Relaxed structures: TiN on InAlP2(110)

The contact is strained to fit the semiconductor's face, in one or more orientations, and the learned potential PET-MAD chose the terminations. DFT then relaxed each cell, with the semiconductor's middle held.

A periodic cell with two interfaces (Al18In21N56P39Ti56), relaxed in r2SCAN:
190
Lattice="0 5.692 0 -12.0354 0 0 6.0027 0.001 42.5362" pbc="T T T"
In -10.03 2.846 0
In -6.018 2.846 0
In -2.006 2.846 0
P -8.024 4.398 0
P -4.012 4.398 0
P 0 4.398 0
Al -8.024 0 2.006
Al -4.012 0 2.006
Al 0 0 2.006
P -10.029 1.294 2.006
P -6.018 1.294 2.006
P -2.006 1.294 2.006
In -10.03 2.846 4.012
In -6.018 2.846 4.012
In -2.006 2.846 4.012
P -8.024 4.398 4.012
P -4.012 4.398 4.012
P 0 4.398 4.012
Al -8.024 0 6.018
Al -4.012 0 6.018
Al 0 0 6.018
P -10.029 1.294 6.018
P -6.018 1.294 6.018
P -2.006 1.294 6.018
In -2.008 2.849 8.036
In -10.046 2.868 8
In -6.006 2.868 8
P -8.026 4.411 8.037
P -4.007 4.422 8.041
P -0.01 4.422 8.042
Al -8.028 0.041 10.038
P -10.048 1.283 10.019
P -6.008 1.283 10.019
Al -3.973 0.003 10.09
Al -0.047 0.003 10.091
P -2.01 1.342 10.058
In -10.071 3.184 11.62
In -5.988 3.184 11.62
P -8.03 4.523 12.085
P -4.001 4.528 12.145
P -0.023 4.527 12.146
In -2.013 2.756 12.205
N -9.554 0.534 14.823
N -6.514 0.535 14.823
N -9.556 3.359 14.813
N -6.512 3.359 14.813
Ti -8.034 4.804 14.796
Ti -4.97 4.798 14.822
Ti 0.937 4.798 14.82
N -3.511 0.539 14.899
N -0.522 0.539 14.899
Ti -2.017 1.938 14.916
Ti -5.008 1.942 14.98
Ti 0.975 1.942 14.98
Ti -8.034 1.953 14.954
N -3.525 3.363 14.963
N -0.508 3.363 14.963
Ti -2.017 4.796 14.956
Ti -9.53 0.504 16.972
Ti -6.539 0.504 16.972
Ti -3.518 0.519 17.026
Ti -0.514 0.519 17.025
N -8.034 1.952 16.972
N -5.032 1.95 16.995
N -2.017 1.952 17.029
N 0.999 1.95 16.995
Ti -9.535 3.398 16.971
Ti -6.534 3.398 16.971
Ti -3.518 3.381 17.025
Ti -0.515 3.382 17.025
N -8.034 4.798 16.954
N -5.021 4.797 16.979
N -2.017 4.796 17.01
N 0.988 4.797 16.979
N -6.531 0.53 19.119
N 2.497 0.53 19.119
Ti -8.035 1.953 19.121
N -6.532 3.377 19.116
N 2.498 3.377 19.116
Ti -8.035 4.8 19.117
Ti -2.017 4.803 19.138
N -3.522 0.532 19.152
N -0.512 0.532 19.152
Ti -5.031 1.954 19.158
Ti -2.017 1.956 19.185
Ti 0.997 1.954 19.158
N -3.522 3.378 19.155
N -0.512 3.378 19.155
Ti -5.036 4.8 19.159
Ti 1.001 4.8 19.16
Ti -6.526 0.534 21.265
Ti -3.525 0.534 21.281
Ti -0.508 0.534 21.281
Ti 2.493 0.534 21.265
N -8.034 1.954 21.25
N -5.025 1.956 21.273
N -2.016 1.954 21.295
N 0.992 1.956 21.273
Ti -6.526 3.377 21.261
Ti -3.525 3.377 21.285
Ti -0.508 3.377 21.285
Ti 2.493 3.377 21.261
N -8.034 4.801 21.254
N -5.026 4.803 21.273
N -2.016 4.801 21.291
N 0.993 4.803 21.273
N -6.529 0.534 23.394
N -3.52 0.532 23.427
N -0.514 0.532 23.427
N 2.496 0.534 23.394
Ti -8.035 1.958 23.361
Ti -5.021 1.955 23.388
Ti -2.017 1.955 23.425
Ti 0.987 1.955 23.388
N -6.529 3.38 23.391
N -3.519 3.379 23.43
N -0.515 3.379 23.43
N 2.495 3.38 23.39
Ti -8.035 4.805 23.408
Ti -5.016 4.801 23.386
Ti -2.017 4.802 23.429
Ti 0.982 4.802 23.386
Ti -6.533 0.522 25.52
Ti 2.499 0.522 25.52
N -8.035 1.955 25.517
Ti -6.533 3.385 25.521
Ti 2.5 3.385 25.521
N -8.035 4.8 25.535
Ti -3.512 0.508 25.574
Ti -0.521 0.508 25.574
N -5.019 1.954 25.551
N -2.017 1.956 25.574
N 0.985 1.954 25.551
Ti -3.517 3.401 25.575
Ti -0.516 3.401 25.575
N -5.03 4.801 25.567
N -2.017 4.802 25.591
N 0.996 4.801 25.567
N -6.54 0.543 27.646
N 2.506 0.543 27.647
Ti -8.035 1.942 27.628
Ti -5.043 1.946 27.565
Ti 1.009 1.946 27.565
Ti -2.017 1.957 27.592
N -6.526 3.367 27.582
N 2.492 3.367 27.582
Ti -8.035 4.8 27.59
N -3.537 0.539 27.722
N -0.497 0.539 27.723
N -3.539 3.363 27.733
N -0.495 3.363 27.733
Ti -5.082 4.802 27.725
Ti -2.017 4.808 27.749
Ti 1.048 4.803 27.726
In 3.999 2.76 30.34
P -6.047 4.53 30.397
P 2.011 4.531 30.396
P -2.018 4.525 30.458
In -4.06 3.185 30.92
In 0.024 3.186 30.92
Al 2.036 0.006 32.45
Al -6.073 0.006 32.45
Al -2.019 0.044 32.502
P -4.039 1.285 32.521
P 0.001 1.285 32.521
P 3.999 1.344 32.483
In -4.04 2.87 34.539
In 0.001 2.87 34.539
In 3.998 2.852 34.504
P -6.039 4.423 34.496
P -2.02 4.412 34.501
P 1.999 4.423 34.496
Al -6.033 0.001 36.519
Al -2.021 0.001 36.519
Al 1.991 0.001 36.519
P -4.027 1.295 36.519
P -0.015 1.295 36.519
P 3.997 1.295 36.519
In -4.027 2.847 38.524
In -0.015 2.847 38.524
In 3.997 2.847 38.524
P -6.033 4.399 38.524
P -2.021 4.399 38.524
P 1.991 4.399 38.524
Al -6.033 0.001 40.53
Al -2.021 0.001 40.53
Al 1.991 0.001 40.53
P -4.027 1.295 40.53
P -0.015 1.295 40.53
P 3.997 1.295 40.53

A periodic cell with two interfaces (Al24In28N55P55Ti66), relaxed in r2SCAN:
228
Lattice="8.0236 0 0 0 11.384 0 -2.0666 0.4952 40.5007" pbc="T T T"
In 2.006 2.846 0
In 6.018 2.846 0
P 0 4.398 0
P 4.012 4.398 0
In 2.006 8.538 0
In 6.018 8.538 0
P 0 10.09 0
P 4.012 10.09 0
P 2.006 1.294 2.006
P 6.018 1.294 2.006
Al 0 5.692 2.006
Al 4.012 5.692 2.006
P 2.006 6.986 2.006
P 6.018 6.986 2.006
Al 0 11.384 2.006
Al 4.012 11.384 2.006
In 2.006 2.846 4.012
In 6.018 2.846 4.012
P 0 4.398 4.012
P 4.012 4.398 4.012
In 2.006 8.538 4.012
In 6.018 8.538 4.012
P 0 10.09 4.012
P 4.012 10.09 4.012
P 2.006 1.294 6.018
P 6.018 1.294 6.018
Al 0 5.692 6.018
Al 4.012 5.692 6.018
P 2.006 6.986 6.018
P 6.018 6.986 6.018
Al 0 11.384 6.018
Al 4.012 11.384 6.018
In 1.922 3.006 7.926
In 5.982 8.585 7.949
P 0.037 9.989 7.942
In 6.112 2.896 8.012
In 2.049 8.52 7.973
P 4.049 4.383 8.056
P 3.983 10.122 8.066
P -0.038 4.578 8.173
P 6.152 1.03 9.777
P 1.934 1.337 9.804
P 1.988 6.983 9.949
Al 3.965 0.141 10.046
Al 3.998 5.792 9.99
P 5.911 7.176 10.002
Al 0.162 11.177 9.959
Al -0.125 5.904 10.472
In 2.567 8.24 12.04
In 5.742 8.747 12.036
In 6.451 1.624 12.117
In 1.586 2.184 12.109
P 0.522 10.384 12.325
P 4.154 3.087 12.405
P -0.491 4.272 12.389
P 3.946 5.274 12.378
P 3.741 11.281 12.462
P -0.088 7.145 12.65
Ti 1.895 0.216 14.213
Ti 5.585 4.432 14.219
Ti 4.739 1.346 14.303
Ti -0.229 2.519 14.334
Ti 1.097 8.598 14.305
Ti 4.121 9.641 14.262
Ti 7.053 10.733 14.264
Ti 2.716 3.499 14.381
Ti 0.426 5.526 14.376
Ti 3.417 6.55 14.371
Ti 6.365 7.589 14.478
N 0.196 0.699 15.356
N 3.104 1.725 15.398
N 6.041 2.752 15.388
N 0.974 3.79 15.448
N 6.782 5.839 15.442
N 1.696 6.908 15.44
N 4.592 7.924 15.426
N -0.534 8.996 15.43
N 2.402 9.982 15.371
N 5.307 11.03 15.38
N 3.888 4.841 15.455
Ti 6.515 1.044 16.576
Ti 1.419 2.035 16.583
Ti 4.379 3.141 16.63
Ti -0.761 4.134 16.613
Ti 2.149 5.167 16.644
Ti 5.06 6.163 16.628
Ti 2.889 8.295 16.587
Ti 5.795 9.345 16.608
Ti 0.675 10.348 16.59
Ti 3.604 11.371 16.603
Ti 0.003 7.268 16.684
N 1.908 0.343 17.81
N 4.824 1.38 17.807
N -0.278 2.409 17.819
N 2.652 3.457 17.831
N 5.565 4.48 17.838
N 0.457 5.516 17.84
N 3.381 6.562 17.84
N 6.295 7.606 17.844
N 1.188 8.648 17.831
N 4.095 9.672 17.819
N 7.016 10.717 17.817
Ti 0.217 0.716 19.033
Ti 3.12 1.758 19.037
Ti 6.04 2.762 19.034
Ti 6.782 5.875 19.043
Ti 1.679 6.907 19.043
Ti 4.607 7.97 19.042
Ti 2.384 10.021 19.012
Ti 5.315 11.057 19.025
Ti 0.959 3.821 19.056
Ti 3.874 4.85 19.071
Ti -0.513 8.99 19.061
N 6.526 1.058 20.226
N 1.422 2.08 20.223
N 4.346 3.118 20.236
N -0.766 4.143 20.233
N 2.154 5.191 20.232
N 5.076 6.219 20.224
N -0.034 7.255 20.222
N 2.879 8.302 20.223
N 5.796 9.339 20.222
N 0.689 10.368 20.22
N 3.61 11.402 20.216
Ti 1.892 0.352 21.391
Ti 4.814 1.394 21.418
Ti -0.26 2.438 21.412
Ti 2.628 3.455 21.409
Ti 5.56 4.499 21.436
Ti 0.453 5.542 21.412
Ti 3.365 6.561 21.402
Ti 6.265 7.591 21.379
Ti 1.165 8.639 21.407
Ti 4.1 9.675 21.41
Ti -1.03 10.705 21.391
N 0.202 0.73 22.626
N 3.121 1.752 22.633
N 6.045 2.794 22.644
N 0.942 3.82 22.642
N 3.86 4.845 22.639
N 6.767 5.871 22.621
N 1.67 6.911 22.619
N 4.57 7.94 22.603
N -0.528 8.991 22.6
N 2.382 10.03 22.613
N 5.309 11.085 22.616
Ti 2.185 5.228 23.847
Ti 5.064 6.23 23.845
Ti -0.04 7.234 23.818
Ti 2.841 8.297 23.811
Ti 5.772 9.341 23.759
Ti 0.691 10.425 23.842
Ti 3.608 11.388 23.817
Ti 6.52 1.081 23.852
Ti 1.417 2.074 23.853
Ti 4.358 3.171 23.912
Ti -0.757 4.142 23.86
N 1.876 0.352 24.998
N 6.28 7.583 24.98
N 1.161 8.64 25.012
N 4.05 9.683 25.003
N -1.014 10.771 25.03
N 4.818 1.441 25.068
N -0.282 2.451 25.063
N 2.663 3.49 25.085
N 5.554 4.512 25.075
N 0.455 5.567 25.051
N 3.368 6.576 25.059
Ti 4.603 8.033 26.003
Ti -0.625 8.983 25.956
Ti 3.069 1.662 26.1
Ti 1.002 3.911 26.109
Ti -1.275 5.874 26.125
Ti 2.316 10.037 26.1
Ti 5.345 11.045 26.117
Ti 0.196 0.796 26.23
Ti 6.069 2.803 26.247
Ti 1.694 6.924 26.195
Ti 3.836 4.895 26.276
P 5.767 9.247 27.864
P 6.328 0.861 27.963
P 2.146 11.558 28.007
P 1.972 5.255 28.089
P 5.786 5.05 28.227
In 0.052 7.926 28.296
In 3.206 8.474 28.348
In 3.968 3.011 28.4
In -0.064 3.109 28.466
Al 2.039 0.599 30.391
Al 6.087 0.694 30.377
Al 5.815 6.112 30.402
Al 1.891 6.018 30.461
P 3.802 7.41 30.532
P 0.076 1.912 30.642
P 4.026 1.863 30.594
P -0.129 7.25 30.636
P 1.95 10.605 32.394
P 5.969 10.621 32.361
P 1.951 4.864 32.525
P 5.912 4.916 32.479
In -0.064 9.05 32.455
In 3.953 9.055 32.466
In -0.083 3.432 32.597
In 3.952 3.378 32.57
Al 1.945 0.495 34.483
Al 5.957 0.495 34.483
P -0.061 1.789 34.483
P 3.951 1.789 34.483
Al 1.945 6.187 34.483
Al 5.957 6.187 34.483
P -0.061 7.481 34.483
P 3.951 7.481 34.483
In -0.061 3.341 36.489
In 3.951 3.341 36.489
P 1.945 4.893 36.489
P 5.957 4.893 36.489
In -0.061 9.033 36.489
In 3.951 9.033 36.489
P 1.945 10.585 36.489
P 5.957 10.585 36.489
Al 1.945 0.495 38.495
Al 5.957 0.495 38.495
P -0.061 1.789 38.495
P 3.951 1.789 38.495
Al 1.945 6.187 38.495
Al 5.957 6.187 38.495
P -0.061 7.481 38.495
P 3.951 7.481 38.495
